Relaxed crystal structures

Mg3Se4 (P-3m1), relaxed in r2SCAN+rVV10:
{"group": "P-3m1", "cell": {"a": 3.981, "c": 11.184}, "sites": [["Mg", "1a", 0, 0, 0], ["Se", "2d", "1/3", "2/3", 0.1381], ["Mg", "2d", "2/3", "1/3", 0.2811], ["Se", "2c", 0, 0, 0.3945]]}

Mg3Se4 (P-421m), relaxed in r2SCAN+rVV10:
{"group": "P-42_1m", "cell": {"a": 5.877, "c": 9.964}, "sites": [["Mg", "2c", 0, 0.5, -0.0141], ["Mg", "4d", 0, 0, 0.3041], ["Se", "4e", 0.2363, 0.7363, 0.1501], ["Se", "4e", 0.1446, 0.6446, 0.5555]]}

Mg3Se4 (P21212), relaxed in r2SCAN+rVV10:
{"group": "P2_12_12", "cell": {"a": 6.257, "b": 5.498, "c": 9.877}, "sites": [["Mg", "2b", 0, 0.5, -0.0087], ["Mg", "2a", 0, 0, 0.3377], ["Mg", "2a", 0, 0, 0.7202], ["Se", "4c", 0.2274, 0.7569, 0.1524], ["Se", "4c", 0.1269, 0.6634, 0.5495]]}

Ba3Se4 (C2/m), relaxed in r2SCAN+rVV10:
{"group": "C2/m", "cell": {"a": 8.25, "b": 5.096, "c": 11.867, "beta": 95.15}, "sites": [["Ba", "2a", 0, 0, 0], ["Se", "4i", 0.3558, 0, 0.1521], ["Ba", "4i", 0.7219, 0, 0.3037], ["Se", "4i", 0.0884, 0, 0.4273]]}

Cd3Se4 (C222), relaxed in r2SCAN+rVV10:
{"group": "C222", "cell": {"a": 5.09, "b": 6.878, "c": 10.509}, "sites": [["Cd", "2a", 0, 0, 0], ["Cd", "4j", 0, 0.5, 0.3018], ["Se", "4k", 0.25, 0.25, 0.4599], ["Se", "4k", 0.25, 0.25, 0.8493]]}

Cd3Se4 (P-421m), relaxed in r2SCAN+rVV10:
{"group": "P-42_1m", "cell": {"a": 5.949, "c": 10.489}, "sites": [["Cd", "2c", 0, 0.5, 0.0272], ["Cd", "4d", 0, 0, 0.3005], ["Se", "4e", 0.1427, 0.6427, 0.4398], ["Se", "4e", 0.2284, 0.7284, 0.8518]]}

Li3Se4 (C2), relaxed in r2SCAN+rVV10:
{"group": "C2", "cell": {"a": 7.564, "b": 4.235, "c": 18.598, "beta": 90.46}, "sites": [["Li", "4c", 0.3342, -0.1372, 0.046], ["Li", "4c", -0.0007, -0.1447, 0.131], ["Li", "4c", 0.7247, 0, 0.2375], ["Se", "4c", 0.6685, -0.137, 0.0925], ["Se", "4c", 0.0486, 0.0014, 0.2619], ["Se", "4c", 0.9768, 0.6895, 0.3661], ["Se", "4c", 0.8831, 0.0461, 0.4557]]}

Li3Se4 (P1), relaxed in r2SCAN+rVV10:
{"group": "P1", "cell": {"a": 4.356, "b": 4.337, "c": 18.337, "alpha": 85.81, "beta": 94.54, "gamma": 118.87}, "sites": [["Li", "1a", 0.662, 0.338, 0.0291], ["Li", "1a", 1.118, 0.1998, 0.1372], ["Li", "1a", 0.4719, 0.8489, 0.2148], ["Li", "1a", 0.7069, 0.4163, 0.326], ["Li", "1a", 0.2716, 0.2948, 0.459], ["Li", "1a", 0.3861, 0.9452, 0.6077], ["Se", "1a", -0.0121, 0.0107, 0.0051], ["Se", "1a", 0.7837, 0.5122, 0.1736], ["Se", "1a", 0.3599, 0.7352, 0.3498], ["Se", "1a", 0.6205, 0.9659, 0.4729], ["Se", "1a", 0.0426, 0.2804, 0.6113], ["Se", "1a", -0.1303, 0.8965, 0.7194], ["Se", "1a", 0.7061, 0.1519, 0.8093], ["Se", "1a", 0.1728, 0.3987, 0.8983]]}

Na3Se4 (C2), relaxed in vdW-DF-cx:
{"group": "C2", "cell": {"a": 8.044, "b": 4.91, "c": 19.494, "beta": 79.32}, "sites": [["Na", "4c", 0.2993, 0.8695, 0.0553], ["Na", "4c", -0.0837, 0.863, 0.1739], ["Na", "4c", 0.6764, 0.3745, 0.3161], ["Se", "4c", 0.6173, 0.8707, 0.1016], ["Se", "4c", 0.0472, 0.3487, 0.2515], ["Se", "4c", 0.9613, 0.4185, 0.3867], ["Se", "4c", 0.8978, 0.0353, 0.4633]]}

Li3Se4 (C2/m), relaxed in r2SCAN+D4:
{"group": "C2/m", "cell": {"a": 7.415, "b": 4.54, "c": 18.297, "beta": 92.53}, "sites": [["Li", "4i", 0.7552, 0, 0.0635], ["Li", "4i", 0.7689, 0, 0.266], ["Li", "4i", 0.272, 0, 0.4319], ["Se", "4i", 0.108, 0, 0.0752], ["Se", "4i", 0.2925, 0, 0.1862], ["Se", "4i", 0.1177, 0, 0.2969], ["Se", "4i", -0.0814, 0, 0.4419]]}

Li3Se4 (P-1), relaxed in r2SCAN+rVV10:
{"group": "P-1", "cell": {"a": 4.424, "b": 4.592, "c": 18.103, "alpha": 90.3, "beta": 93.24, "gamma": 124.21}, "sites": [["Li", "2i", 0.5137, 0.7402, 0.064], ["Li", "2i", 0.5177, 0.8493, 0.265], ["Li", "2i", 0.5378, 0.2448, 0.4316], ["Se", "2i", 0.2189, 0.071, 0.0739], ["Se", "2i", 0.5811, 0.4, 0.1859], ["Se", "2i", 0.2265, 0.1754, 0.296], ["Se", "2i", 0.8247, 0.8964, 0.4412]]}

Li3Se4 (P-6m2), relaxed in r2SCAN+rVV10:
{"group": "P-6m2", "cell": {"a": 4.104, "c": 9.894}, "sites": [["Li", "2g", 0, 0, 0.2669], ["Li", "1e", "2/3", "1/3", 0], ["Se", "2h", "1/3", "2/3", 0.123], ["Se", "2i", "2/3", "1/3", 0.3846]]}

Li3Se4 (P-6m2), relaxed in r2SCAN+D4:
{"group": "P-6m2", "cell": {"a": 4.113, "c": 9.893}, "sites": [["Li", "2g", 0, 0, 0.2677], ["Li", "1e", "2/3", "1/3", 0], ["Se", "2h", "1/3", "2/3", 0.1228], ["Se", "2i", "2/3", "1/3", 0.3846]]}

Na3Se4 (P-6m2), relaxed in r2SCAN+rVV10:
{"group": "P-6m2", "cell": {"a": 4.604, "c": 10.223}, "sites": [["Na", "2g", 0, 0, 0.2673], ["Na", "1e", "2/3", "1/3", 0], ["Se", "2h", "1/3", "2/3", 0.1194], ["Se", "2i", "2/3", "1/3", 0.3884]]}

Cd3Se4 (P-421m), relaxed in r2SCAN+D4:
{"group": "P-42_1m", "cell": {"a": 5.952, "c": 10.554}, "sites": [["Cd", "2c", 0, 0.5, 0.0257], ["Cd", "4d", 0, 0, 0.2995], ["Se", "4e", 0.1426, 0.6426, 0.4381], ["Se", "4e", 0.2292, 0.7292, 0.8522]]}

Na3Se4 (P1), relaxed in r2SCAN+rVV10:
{"group": "P1", "cell": {"a": 4.648, "b": 8.008, "c": 10.135, "alpha": 106.12, "beta": 101.11, "gamma": 92.09}, "sites": [["Na", "1a", 0, 0, 0], ["Na", "1a", 0.1026, 0.9088, 0.3493], ["Na", "1a", 0.2312, 0.3297, 0.6217], ["Na", "1a", 0.4553, 0.6343, 0.0864], ["Na", "1a", 0.5714, 0.3968, 0.3338], ["Na", "1a", 0.7192, 0.8347, 0.6109], ["Se", "1a", 0.0286, 0.539, 0.2283], ["Se", "1a", 0.1598, 0.6153, 0.4848], ["Se", "1a", 0.3104, 0.0386, 0.7694], ["Se", "1a", 0.5653, 0.0144, 0.2002], ["Se", "1a", 0.5675, 0.6905, 0.8308], ["Se", "1a", 0.6037, 0.2653, 0.9571], ["Se", "1a", 0.6525, 0.1132, 0.4572], ["Se", "1a", 0.8541, 0.4517, 0.8571]]}

Na3Se4 (Pm), relaxed in r2SCAN+rVV10:
{"group": "Pm", "cell": {"a": 4.67, "b": 19.104, "c": 7.949, "beta": 92.1}, "sites": [["Na", "1a", 0.948, 0, 0.783], ["Na", "1a", 0.4327, 0, 0.2822], ["Na", "2c", 0.9631, 0.1397, 0.1064], ["Na", "2c", 0.4409, 0.1327, 0.6142], ["Na", "2c", 0.5553, 0.3302, 0.6338], ["Na", "2c", 0.9908, 0.3709, 0.2399], ["Na", "1b", 0.9854, 0.5, 0.9117], ["Na", "1b", 0.5155, 0.5, 0.4228], ["Se", "2c", 0.9396, 0.0644, 0.4438], ["Se", "2c", 0.4558, 0.0639, 0.9505], ["Se", "2c", 0.9608, 0.2153, 0.7486], ["Se", "2c", 0.2056, 0.2431, 0.3859], ["Se", "2c", 0.4755, 0.2558, 0.132], ["Se", "2c", 0.1774, 0.3065, 0.9117], ["Se", "2c", 0.0292, 0.4357, 0.5788], ["Se", "2c", 0.4989, 0.4364, 0.091]]}

Na3Se4 (C2), relaxed in r2SCAN+rVV10:
{"group": "C2", "cell": {"a": 5.996, "b": 6.069, "c": 19.097, "beta": 78.48}, "sites": [["Na", "4c", 0.7757, 0, 0.0667], ["Na", "4c", 0.4561, -0.011, 0.2148], ["Na", "4c", -0.0011, 0.1152, 0.3524], ["Se", "4c", 0.2506, -0.0012, 0.0877], ["Se", "4c", -0.0247, -0.0075, 0.1998], ["Se", "4c", 0.4955, 0.1401, 0.3578], ["Se", "4c", 0.363, 0.9295, 0.4639]]}
